Relaxed structures from a DFT study of the ligand transfer O* + SF4 → O-SF3* + F*, which hands F to a top Si atom (originally bonded to 4 O) on amorphous SiO2 with 1.4 free OH per nm²

They can include metastable forms and reference structures, such as a clean host or a free molecule. Learned potentials proposed many of the starting structures, and made any amorphous part.

A slab (F4H8O58SSi29), relaxed in r2SCAN+rVV10 with the first 34 atoms held:
100
Lattice="12.0481 0 0 -0.1842 12.0409 0 0 0 27.5" pbc="T T F"
H 6.495 8.504 6
H 1.397 2.37 6.221
H 5.891 4.253 6.189
H 11.44 11.547 6.235
O 0.269 11.591 6.618
O 0.771 2.226 6.933
O 8.161 3.645 7.092
H 10.633 4.226 7.212
Si 6.606 3.958 7.436
Si 6.571 8.685 7.449
Si 0.771 0.764 7.654
O 7.192 10.182 7.743
H 2.94 4.14 7.884
Si 9.444 3.98 8.027
O 5.941 2.668 8.148
O 7.549 7.546 8.092
O 5.076 8.57 8.086
O 2.237 0.405 8.21
O 6.488 5.182 8.481
O 9.145 0.083 8.704
O 11.695 0.874 8.784
O 9.067 5.368 8.81
O 3.884 10.753 8.875
O 9.703 2.679 8.951
Si 7.654 6.183 8.968
Si 7.948 10.878 9
Si 3.326 0.06 9.347
Si 10.2 1.178 9.301
Si 4.285 9.267 9.312
O 8.806 9.659 9.647
O 2.968 8.441 9.835
O 6.863 11.426 10.101
O 5.329 9.28 10.562
O 2.308 11.819 10.685
Si 2.981 4.291 9.355
O 3.063 5.883 9.526
Si 5.343 2.505 9.635
O 4.483 1.143 9.652
O 4.338 3.699 10.006
O 1.751 3.627 10.205
O 6.595 2.643 10.646
O 7.389 6.401 10.552
Si 2.864 7.042 10.606
O 10.463 1.075 10.869
O 1.409 6.798 11.282
Si 9.109 9.523 11.277
O 9.171 3.242 11.545
O 4.099 7.122 11.666
O 10.524 10.155 11.729
Si 7.07 11.621 11.683
Si 7.734 2.516 11.761
Si 1.368 3.316 11.761
O 9.013 7.991 11.782
O 8.114 0.937 11.86
Si 10.455 2.292 11.925
O 11.811 3.154 11.879
Si 7.739 7.002 12.013
Si 5.053 8.419 11.956
O 7.952 10.335 12.084
Si 2.024 0.282 12.164
O 2.088 1.929 12.252
O 6.457 7.869 12.525
O 0.309 11.894 12.472
O 5.792 11.922 12.645
O 1.786 4.621 12.677
Si 1.21 6.164 12.764
O 4.318 9.384 13.015
Si 11.335 10.753 13.012
O 8.071 5.891 13.143
O 7.215 2.972 13.193
O 10.216 1.586 13.336
O 2.825 11.629 13.25
O 11.748 6.106 13.354
O 0.219 9.546 13.566
O 1.946 7.296 13.697
Si 3.61 10.432 14.025
O 10.251 11.319 14.139
Si 9.333 0.518 14.232
Si 6.261 0.078 14.28
O 7.693 11.707 14.32
Si 1.201 8.575 14.421
Si 7.532 2.647 14.756
Si 8.257 5.685 14.764
O 2.472 9.553 14.869
O 4.853 11.17 14.866
O 6.251 1.574 14.986
Si 11.401 6.338 14.95
F 0.922 1.136 15.149
O 9.798 6.148 15.1
O 8.814 1.741 15.242
O 7.84 4.169 15.279
F 3.03 1.847 15.428
S 1.672 2.611 15.402
O 0.101 7.769 15.376
H 7.285 7.577 15.459
O 7.237 6.629 15.591
F 2.539 3.994 15.836
O -0.003 5.166 15.873
H 0.899 5.297 16.183
F 1.24 2.501 16.894

A slab (F4H8O58SSi29), relaxed in r2SCAN+rVV10 with the first 34 atoms held:
100
Lattice="12.0481 0 0 -0.1842 12.0409 0 0 0 27.5" pbc="T T F"
H 6.495 8.504 6
H 1.397 2.37 6.221
H 5.891 4.253 6.189
H 11.44 11.547 6.235
O 0.269 11.591 6.618
O 0.771 2.226 6.933
O 8.161 3.645 7.092
H 10.633 4.226 7.212
Si 6.606 3.958 7.436
Si 6.571 8.685 7.449
Si 0.771 0.764 7.654
O 7.192 10.182 7.743
H 2.94 4.14 7.884
Si 9.444 3.98 8.027
O 5.941 2.668 8.148
O 7.549 7.546 8.092
O 5.076 8.57 8.086
O 2.237 0.405 8.21
O 6.488 5.182 8.481
O 9.145 0.083 8.704
O 11.695 0.874 8.784
O 9.067 5.368 8.81
O 3.884 10.753 8.875
O 9.703 2.679 8.951
Si 7.654 6.183 8.968
Si 7.948 10.878 9
Si 3.326 0.06 9.347
Si 10.2 1.178 9.301
Si 4.285 9.267 9.312
O 8.806 9.659 9.647
O 2.968 8.441 9.835
O 6.863 11.426 10.101
O 5.329 9.28 10.562
O 2.308 11.819 10.685
Si 2.991 4.291 9.356
O 3.072 5.883 9.523
Si 5.346 2.499 9.632
O 4.481 1.143 9.65
O 4.351 3.7 10.009
O 1.762 3.631 10.206
O 6.613 2.603 10.626
O 7.395 6.4 10.554
Si 2.865 7.04 10.602
O 10.451 1.07 10.87
O 1.406 6.801 11.272
Si 9.11 9.516 11.273
O 9.167 3.232 11.56
O 4.096 7.119 11.666
O 10.532 10.152 11.707
Si 7.067 11.612 11.687
Si 7.729 2.51 11.765
Si 1.372 3.315 11.761
O 9.015 7.988 11.786
O 8.113 0.928 11.917
Si 10.463 2.292 11.924
O 11.812 3.159 11.853
Si 7.735 7.002 12.02
Si 5.049 8.418 11.955
O 7.963 10.334 12.084
Si 2.029 0.286 12.164
O 2.086 1.925 12.235
O 6.455 7.873 12.516
O 0.315 11.89 12.492
O 5.784 11.899 12.643
O 1.782 4.625 12.673
Si 1.198 6.16 12.749
O 4.299 9.379 13.007
Si 11.328 10.748 12.994
O 7.164 2.997 13.168
O 8.059 5.891 13.152
O 10.256 1.575 13.334
O 11.731 6.102 13.329
O 2.819 11.628 13.257
O 0.179 9.532 13.583
O 1.923 7.291 13.695
Si 3.601 10.424 14.025
O 10.22 11.314 14.111
Si 9.3 0.533 14.189
Si 6.248 0.062 14.28
O 7.68 11.696 14.333
Si 1.185 8.57 14.424
Si 7.487 2.663 14.727
Si 8.241 5.696 14.777
Si 11.4 6.298 14.93
O 2.454 9.546 14.862
O 4.841 11.157 14.868
O 6.225 1.57 14.961
O 9.798 6.131 15.106
O 8.784 1.767 15.18
O 7.788 4.178 15.264
O 0.085 7.74 15.378
O 7.266 6.67 15.606
O 0.012 5.124 15.83
H 7.604 7.539 15.851
H 0.876 5.276 16.213
F 8.57 9.066 16.368
S 10.18 9.666 16.365
F 11.686 10.346 16.562
F 9.573 11.008 16.895
F 10.383 8.92 17.717

A slab (F4H8O58SSi29), relaxed in r2SCAN+rVV10 with the first 34 atoms held:
100
Lattice="12.0481 0 0 -0.1842 12.0409 0 0 0 27.5" pbc="T T F"
H 6.495 8.504 6
H 1.397 2.37 6.221
H 5.891 4.253 6.189
H 11.44 11.547 6.235
O 0.269 11.591 6.618
O 0.771 2.226 6.933
O 8.161 3.645 7.092
H 10.633 4.226 7.212
Si 6.606 3.958 7.436
Si 6.571 8.685 7.449
Si 0.771 0.764 7.654
O 7.192 10.182 7.743
H 2.94 4.14 7.884
Si 9.444 3.98 8.027
O 5.941 2.668 8.148
O 7.549 7.546 8.092
O 5.076 8.57 8.086
O 2.237 0.405 8.21
O 6.488 5.182 8.481
O 9.145 0.083 8.704
O 11.695 0.874 8.784
O 9.067 5.368 8.81
O 3.884 10.753 8.875
O 9.703 2.679 8.951
Si 7.654 6.183 8.968
Si 7.948 10.878 9
Si 3.326 0.06 9.347
Si 10.2 1.178 9.301
Si 4.285 9.267 9.312
O 8.806 9.659 9.647
O 2.968 8.441 9.835
O 6.863 11.426 10.101
O 5.329 9.28 10.562
O 2.308 11.819 10.685
Si 2.979 4.295 9.355
O 3.081 5.888 9.517
Si 5.34 2.505 9.633
O 4.486 1.14 9.651
O 4.333 3.695 10.006
O 1.744 3.65 10.211
O 6.594 2.644 10.644
O 7.397 6.401 10.555
Si 2.87 7.039 10.601
O 10.46 1.075 10.87
O 1.414 6.79 11.268
Si 9.113 9.529 11.275
O 9.171 3.246 11.539
O 4.102 7.121 11.665
O 10.53 10.169 11.718
Si 7.068 11.622 11.681
Si 7.734 2.52 11.755
Si 1.372 3.324 11.769
O 9.018 7.999 11.785
O 8.108 0.94 11.865
Si 10.456 2.297 11.922
O 11.812 3.152 11.886
Si 7.745 7.007 12.015
Si 5.053 8.42 11.956
O 7.959 10.342 12.085
Si 2.03 0.296 12.162
O 2.101 1.936 12.225
O 6.46 7.871 12.525
O 0.31 11.924 12.491
O 5.789 11.919 12.642
O 1.779 4.628 12.686
Si 1.205 6.17 12.756
O 4.316 9.386 13.013
Si 11.341 10.763 13
O 7.217 2.982 13.188
O 8.084 5.901 13.151
O 10.193 1.595 13.335
O 11.732 6.124 13.319
O 2.823 11.634 13.252
O 0.231 9.565 13.549
O 1.934 7.312 13.682
Si 3.604 10.432 14.024
O 10.25 11.323 14.13
Si 9.324 0.509 14.215
Si 6.251 0.076 14.275
O 7.687 11.71 14.32
Si 1.194 8.582 14.416
Si 7.521 2.651 14.747
Si 8.28 5.685 14.769
Si 11.432 6.344 14.929
O 2.467 9.558 14.869
O 4.851 11.168 14.864
O 6.249 1.576 14.977
O 9.825 6.117 15.114
O 8.806 1.735 15.248
O 7.862 4.161 15.281
O 0.066 7.799 15.353
H 7.31 7.566 15.503
H 0.153 4.332 15.605
O 7.262 6.615 15.611
F 11.86 2.558 15.813
O 0.2 5.272 15.82
F 10.759 1.053 17.066
S 10.672 2.614 17.078
F 11.838 2.921 18.063
F 9.646 2.498 18.355

A slab (F4H8O58SSi29), relaxed in r2SCAN+rVV10 with the first 34 atoms held:
100
Lattice="12.0481 0 0 -0.1842 12.0409 0 0 0 27.5" pbc="T T F"
H 6.495 8.504 6
H 1.397 2.37 6.221
H 5.891 4.253 6.189
H 11.44 11.547 6.235
O 0.269 11.591 6.618
O 0.771 2.226 6.933
O 8.161 3.645 7.092
H 10.633 4.226 7.212
Si 6.606 3.958 7.436
Si 6.571 8.685 7.449
Si 0.771 0.764 7.654
O 7.192 10.182 7.743
H 2.94 4.14 7.884
Si 9.444 3.98 8.027
O 5.941 2.668 8.148
O 7.549 7.546 8.092
O 5.076 8.57 8.086
O 2.237 0.405 8.21
O 6.488 5.182 8.481
O 9.145 0.083 8.704
O 11.695 0.874 8.784
O 9.067 5.368 8.81
O 3.884 10.753 8.875
O 9.703 2.679 8.951
Si 7.654 6.183 8.968
Si 7.948 10.878 9
Si 3.326 0.06 9.347
Si 10.2 1.178 9.301
Si 4.285 9.267 9.312
O 8.806 9.659 9.647
O 2.968 8.441 9.835
O 6.863 11.426 10.101
O 5.329 9.28 10.562
O 2.308 11.819 10.685
Si 3.04 4.286 9.375
O 4.464 1.147 9.641
Si 5.368 2.465 9.626
O 3.019 5.873 9.609
O 4.43 3.712 10.019
O 1.83 3.577 10.197
O 6.707 2.342 10.533
O 7.337 6.409 10.536
Si 2.826 7.064 10.658
O 10.39 1.07 10.88
Si 9.118 9.458 11.263
O 1.383 6.914 11.395
O 9.117 3.209 11.599
O 11.792 3.223 11.693
Si 1.366 3.348 11.746
O 4.069 7.132 11.705
O 10.566 10.047 11.66
Si 7.061 11.551 11.701
Si 7.698 2.47 11.772
O 8.979 7.933 11.773
Si 10.481 2.328 11.902
Si 7.667 6.989 12.013
Si 5.028 8.431 11.95
Si 1.996 0.3 12.149
O 7.984 10.301 12.077
O 8.164 0.87 12.175
O 2.003 1.934 12.246
O 6.431 7.91 12.522
O 0.303 11.829 12.458
O 1.793 4.674 12.626
O 5.755 11.848 12.598
Si 1.092 6.166 12.819
O 4.251 9.423 12.936
O 6.875 3.032 12.996
Si 11.248 10.749 12.966
O 7.868 5.826 13.103
O 2.833 11.709 13.234
O 10.368 1.664 13.348
O 11.625 5.838 13.281
O 0.053 9.584 13.736
Si 9.119 0.605 13.912
O 1.603 7.301 13.903
O 10.038 11.375 13.882
Si 3.603 10.481 13.96
Si 6.186 0.01 14.258
H 11.298 2.774 14.416
O 7.587 11.679 14.392
Si 1.179 8.739 14.526
Si 7.132 2.679 14.574
Si 11.209 4.995 14.633
O 11.865 3.527 14.654
Si 8.093 5.428 14.682
O 5.982 1.534 14.839
O 8.545 1.915 14.801
O 9.622 4.923 14.762
O 2.493 9.641 14.804
O 4.823 11.104 14.859
O 7.159 4.169 15.202
F 10.29 8.048 15.398
O 7.792 6.674 15.649
H 8.508 7.324 15.7
F 11.854 5.753 15.855
O 0.519 8.453 16.036
S 11.226 8.958 16.64
F 10.867 7.78 17.595
F -0.025 9.676 17.894

A slab (F4H8O58SSi29), relaxed in r2SCAN+rVV10 with the first 34 atoms held:
100
Lattice="12.0481 0 0 -0.1842 12.0409 0 0 0 27.5" pbc="T T F"
H 6.495 8.504 6
H 1.397 2.37 6.221
H 5.891 4.253 6.189
H 11.44 11.547 6.235
O 0.269 11.591 6.618
O 0.771 2.226 6.933
O 8.161 3.645 7.092
H 10.633 4.226 7.212
Si 6.606 3.958 7.436
Si 6.571 8.685 7.449
Si 0.771 0.764 7.654
O 7.192 10.182 7.743
H 2.94 4.14 7.884
Si 9.444 3.98 8.027
O 5.941 2.668 8.148
O 7.549 7.546 8.092
O 5.076 8.57 8.086
O 2.237 0.405 8.21
O 6.488 5.182 8.481
O 9.145 0.083 8.704
O 11.695 0.874 8.784
O 9.067 5.368 8.81
O 3.884 10.753 8.875
O 9.703 2.679 8.951
Si 7.654 6.183 8.968
Si 7.948 10.878 9
Si 3.326 0.06 9.347
Si 10.2 1.178 9.301
Si 4.285 9.267 9.312
O 8.806 9.659 9.647
O 2.968 8.441 9.835
O 6.863 11.426 10.101
O 5.329 9.28 10.562
O 2.308 11.819 10.685
Si 3.038 4.291 9.376
O 4.464 1.148 9.641
Si 5.366 2.468 9.626
O 3.014 5.877 9.613
O 4.428 3.716 10.017
O 1.829 3.586 10.204
O 6.701 2.351 10.541
O 7.341 6.404 10.538
Si 2.819 7.067 10.665
O 10.386 1.065 10.879
Si 9.124 9.46 11.262
O 1.378 6.912 11.404
O 9.121 3.207 11.599
O 11.794 3.212 11.695
O 4.065 7.135 11.709
O 10.573 10.05 11.655
Si 7.063 11.549 11.7
Si 7.701 2.468 11.774
Si 1.366 3.351 11.753
O 8.984 7.934 11.767
Si 10.483 2.321 11.9
Si 5.028 8.432 11.949
Si 7.672 6.996 12.011
Si 1.997 0.306 12.149
O 7.989 10.302 12.076
O 8.162 0.869 12.173
O 2.018 1.941 12.249
O 0.294 11.858 12.44
O 6.431 7.911 12.518
O 1.768 4.676 12.645
O 5.756 11.845 12.599
Si 1.066 6.171 12.83
O 4.257 9.429 12.932
O 6.896 3.031 13.011
Si 11.262 10.756 12.954
O 7.873 5.835 13.11
O 2.822 11.701 13.239
O 10.363 1.655 13.343
O 11.591 5.848 13.282
O 0.104 9.614 13.705
Si 9.129 0.59 13.915
O 1.583 7.3 13.916
O 10.049 11.366 13.88
Si 3.605 10.478 13.962
Si 6.192 0.001 14.257
H 11.153 2.822 14.424
O 7.593 11.669 14.386
Si 1.183 8.748 14.536
Si 7.154 2.661 14.583
O 11.726 3.56 14.689
Si 11.17 5.066 14.669
Si 8.033 5.467 14.693
O 5.996 1.524 14.844
O 8.565 1.896 14.818
O 2.516 9.624 14.814
O 9.589 5.117 14.912
O 4.825 11.103 14.859
F 10.47 7.99 15.148
O 7.189 4.143 15.224
O 7.508 6.751 15.511
F 11.946 5.77 15.846
O 0.523 8.539 16.057
H 7.473 6.716 16.468
S 11.11 8.883 16.503
F 10.719 7.638 17.372
F 11.71 9.574 17.893

A slab (F4H8O58SSi29), relaxed in r2SCAN+rVV10 with the first 34 atoms held:
100
Lattice="12.0481 0 0 -0.1842 12.0409 0 0 0 27.5" pbc="T T F"
H 6.495 8.504 6
H 1.397 2.37 6.221
H 5.891 4.253 6.189
H 11.44 11.547 6.235
O 0.269 11.591 6.618
O 0.771 2.226 6.933
O 8.161 3.645 7.092
H 10.633 4.226 7.212
Si 6.606 3.958 7.436
Si 6.571 8.685 7.449
Si 0.771 0.764 7.654
O 7.192 10.182 7.743
H 2.94 4.14 7.884
Si 9.444 3.98 8.027
O 5.941 2.668 8.148
O 7.549 7.546 8.092
O 5.076 8.57 8.086
O 2.237 0.405 8.21
O 6.488 5.182 8.481
O 9.145 0.083 8.704
O 11.695 0.874 8.784
O 9.067 5.368 8.81
O 3.884 10.753 8.875
O 9.703 2.679 8.951
Si 7.654 6.183 8.968
Si 7.948 10.878 9
Si 3.326 0.06 9.347
Si 10.2 1.178 9.301
Si 4.285 9.267 9.312
O 8.806 9.659 9.647
O 2.968 8.441 9.835
O 6.863 11.426 10.101
O 5.329 9.28 10.562
O 2.308 11.819 10.685
Si 3.038 4.291 9.376
O 4.464 1.148 9.641
Si 5.366 2.468 9.626
O 3.014 5.877 9.613
O 4.428 3.716 10.017
O 1.829 3.586 10.204
O 6.7 2.351 10.542
O 7.343 6.403 10.539
Si 2.818 7.067 10.664
O 10.384 1.064 10.879
Si 9.125 9.46 11.261
O 1.378 6.913 11.405
O 9.121 3.207 11.599
O 10.573 10.052 11.65
O 11.795 3.21 11.695
O 4.065 7.134 11.709
Si 7.063 11.548 11.7
Si 7.701 2.468 11.775
Si 1.366 3.351 11.753
O 8.985 7.935 11.767
Si 10.483 2.321 11.9
Si 5.028 8.431 11.949
Si 7.673 6.997 12.011
Si 1.997 0.307 12.148
O 7.989 10.302 12.076
O 8.161 0.868 12.175
O 2.021 1.942 12.249
O 0.292 11.862 12.437
O 6.431 7.91 12.518
O 1.768 4.676 12.645
O 5.755 11.842 12.599
Si 1.064 6.17 12.83
O 4.255 9.426 12.932
Si 11.262 10.759 12.949
O 6.896 3.031 13.012
O 7.877 5.84 13.114
O 2.819 11.699 13.239
O 10.362 1.655 13.344
O 11.59 5.846 13.278
O 0.106 9.615 13.694
Si 9.127 0.588 13.915
O 1.579 7.299 13.917
O 10.048 11.365 13.877
Si 3.602 10.475 13.962
Si 6.007 12.038 14.257
H 11.152 2.819 14.419
O 7.592 11.666 14.388
Si 1.179 8.748 14.533
Si 7.152 2.657 14.584
O 11.724 3.558 14.684
Si 11.167 5.064 14.666
Si 8.03 5.462 14.696
O 5.994 1.52 14.843
O 8.563 1.893 14.819
O 2.514 9.621 14.815
O 9.586 5.111 14.907
O 4.823 11.1 14.86
F 10.464 7.969 15.122
O 7.184 4.139 15.228
O 7.506 6.736 15.532
F 11.942 5.769 15.844
O 0.503 8.548 16.048
H 7.268 6.616 16.453
S 11.081 8.896 16.467
F 10.689 7.671 17.359
F 11.66 9.625 17.847

A slab (F4H8O58SSi29), relaxed in r2SCAN+rVV10 with the first 34 atoms held:
100
Lattice="12.0481 0 0 -0.1842 12.0409 0 0 0 27.5" pbc="T T F"
H 6.495 8.504 6
H 1.397 2.37 6.221
H 5.891 4.253 6.189
H 11.44 11.547 6.235
O 0.269 11.591 6.618
O 0.771 2.226 6.933
O 8.161 3.645 7.092
H 10.633 4.226 7.212
Si 6.606 3.958 7.436
Si 6.571 8.685 7.449
Si 0.771 0.764 7.654
O 7.192 10.182 7.743
H 2.94 4.14 7.884
Si 9.444 3.98 8.027
O 5.941 2.668 8.148
O 7.549 7.546 8.092
O 5.076 8.57 8.086
O 2.237 0.405 8.21
O 6.488 5.182 8.481
O 9.145 0.083 8.704
O 11.695 0.874 8.784
O 9.067 5.368 8.81
O 3.884 10.753 8.875
O 9.703 2.679 8.951
Si 7.654 6.183 8.968
Si 7.948 10.878 9
Si 3.326 0.06 9.347
Si 10.2 1.178 9.301
Si 4.285 9.267 9.312
O 8.806 9.659 9.647
O 2.968 8.441 9.835
O 6.863 11.426 10.101
O 5.329 9.28 10.562
O 2.308 11.819 10.685
Si 2.947 4.301 9.368
O 4.471 1.154 9.65
Si 5.325 2.517 9.628
O 2.964 5.89 9.588
O 4.321 3.717 9.993
O 1.726 3.638 10.226
O 7.341 6.418 10.536
O 6.573 2.639 10.643
Si 2.837 7.069 10.657
O 10.475 1.097 10.874
Si 9.119 9.484 11.291
O 1.418 6.934 11.427
O 9.135 3.249 11.544
Si 7.715 2.493 11.748
O 4.095 7.123 11.688
Si 7.092 11.602 11.674
O 8.126 0.923 11.835
Si 1.329 3.356 11.787
O 8.979 7.945 11.788
O 10.54 10.081 11.814
Si 10.433 2.32 11.929
O 11.77 3.204 11.887
Si 5.043 8.431 11.94
Si 7.665 6.998 12.009
O 7.975 10.322 12.081
Si 2.034 0.307 12.163
O 2.025 1.947 12.239
O 6.439 7.92 12.529
O 0.359 11.815 12.538
O 5.81 11.88 12.631
O 1.732 4.675 12.701
Si 1.107 6.2 12.844
O 4.277 9.433 12.919
O 7.814 5.813 13.101
Si 11.333 10.724 13.092
O 7.175 2.898 13.185
O 11.58 6.024 13.187
O 2.913 11.746 13.236
O 10.204 1.619 13.348
O 0.16 9.54 13.795
O 1.678 7.274 13.96
Si 3.687 10.509 13.952
Si 9.328 0.56 14.247
O 10.265 11.373 14.188
Si 6.289 0.005 14.259
O 7.723 11.708 14.304
Si 1.305 8.729 14.617
Si 8.024 5.397 14.669
Si 10.886 6.045 14.66
Si 7.362 2.558 14.762
O 9.616 5.071 14.753
O 2.605 9.673 14.825
F 10.352 7.534 14.861
O 4.931 11.088 14.857
O 6.147 1.469 14.978
O 8.731 1.781 15.229
O 7.293 4.074 15.333
O 7.538 6.674 15.53
O 11.916 5.638 15.828
O 0.729 8.396 16.115
H 0.432 6.341 16.17
H 7.307 6.539 16.45
S 11.503 9.322 16.839
F 11.174 8.042 17.674
F 0.526 9.992 17.766
F 10.333 10.112 17.751

A slab (F4H8O58SSi29), relaxed in r2SCAN+rVV10 with the first 34 atoms held:
100
Lattice="12.0481 0 0 -0.1842 12.0409 0 0 0 27.5" pbc="T T F"
H 6.495 8.504 6
H 1.397 2.37 6.221
H 5.891 4.253 6.189
H 11.44 11.547 6.235
O 0.269 11.591 6.618
O 0.771 2.226 6.933
O 8.161 3.645 7.092
H 10.633 4.226 7.212
Si 6.606 3.958 7.436
Si 6.571 8.685 7.449
Si 0.771 0.764 7.654
O 7.192 10.182 7.743
H 2.94 4.14 7.884
Si 9.444 3.98 8.027
O 5.941 2.668 8.148
O 7.549 7.546 8.092
O 5.076 8.57 8.086
O 2.237 0.405 8.21
O 6.488 5.182 8.481
O 9.145 0.083 8.704
O 11.695 0.874 8.784
O 9.067 5.368 8.81
O 3.884 10.753 8.875
O 9.703 2.679 8.951
Si 7.654 6.183 8.968
Si 7.948 10.878 9
Si 3.326 0.06 9.347
Si 10.2 1.178 9.301
Si 4.285 9.267 9.312
O 8.806 9.659 9.647
O 2.968 8.441 9.835
O 6.863 11.426 10.101
O 5.329 9.28 10.562
O 2.308 11.819 10.685
Si 2.954 4.301 9.368
O 4.472 1.151 9.648
Si 5.326 2.513 9.627
O 2.981 5.89 9.581
O 4.327 3.714 9.995
O 1.73 3.641 10.226
O 7.337 6.419 10.536
O 6.584 2.622 10.629
Si 2.842 7.065 10.652
O 10.471 1.098 10.875
Si 9.118 9.486 11.29
O 1.421 6.921 11.415
O 9.133 3.248 11.546
Si 7.713 2.491 11.748
O 4.099 7.122 11.686
Si 7.088 11.601 11.676
Si 1.331 3.358 11.786
O 8.975 7.947 11.794
O 10.537 10.079 11.815
O 8.126 0.92 11.858
Si 10.435 2.323 11.93
O 11.77 3.21 11.88
Si 5.04 8.433 11.941
Si 7.66 6.998 12.007
O 7.972 10.321 12.082
Si 2.03 0.304 12.164
O 2.015 1.943 12.236
O 6.438 7.925 12.536
O 0.36 11.801 12.546
O 5.802 11.877 12.626
O 1.741 4.673 12.7
Si 1.116 6.201 12.841
O 4.276 9.432 12.921
O 7.809 5.827 13.111
Si 11.323 10.72 13.102
O 7.148 2.914 13.168
O 11.583 6.005 13.162
O 2.916 11.751 13.232
O 10.214 1.626 13.352
O 0.121 9.529 13.824
O 1.666 7.291 13.941
Si 3.676 10.508 13.951
Si 9.308 0.571 14.233
O 10.24 11.377 14.177
Si 6.273 0.009 14.256
O 7.706 11.708 14.313
Si 10.906 5.925 14.63
Si 1.286 8.725 14.632
Si 7.329 2.574 14.747
O 9.601 5.001 14.722
Si 8.016 5.391 14.682
O 2.586 9.679 14.813
O 4.922 11.085 14.856
O 6.122 1.477 14.96
F 10.388 7.401 14.967
O 8.704 1.799 15.202
O 7.252 4.086 15.319
H 7.829 7.488 15.456
O 0.015 5.433 15.633
O 7.581 6.587 15.672
O 0.758 8.414 16.145
H 11.925 5.415 16.581
S 11.511 9.186 16.908
F 11.247 7.834 17.666
F 10.28 9.84 17.876
F 0.478 9.854 17.899
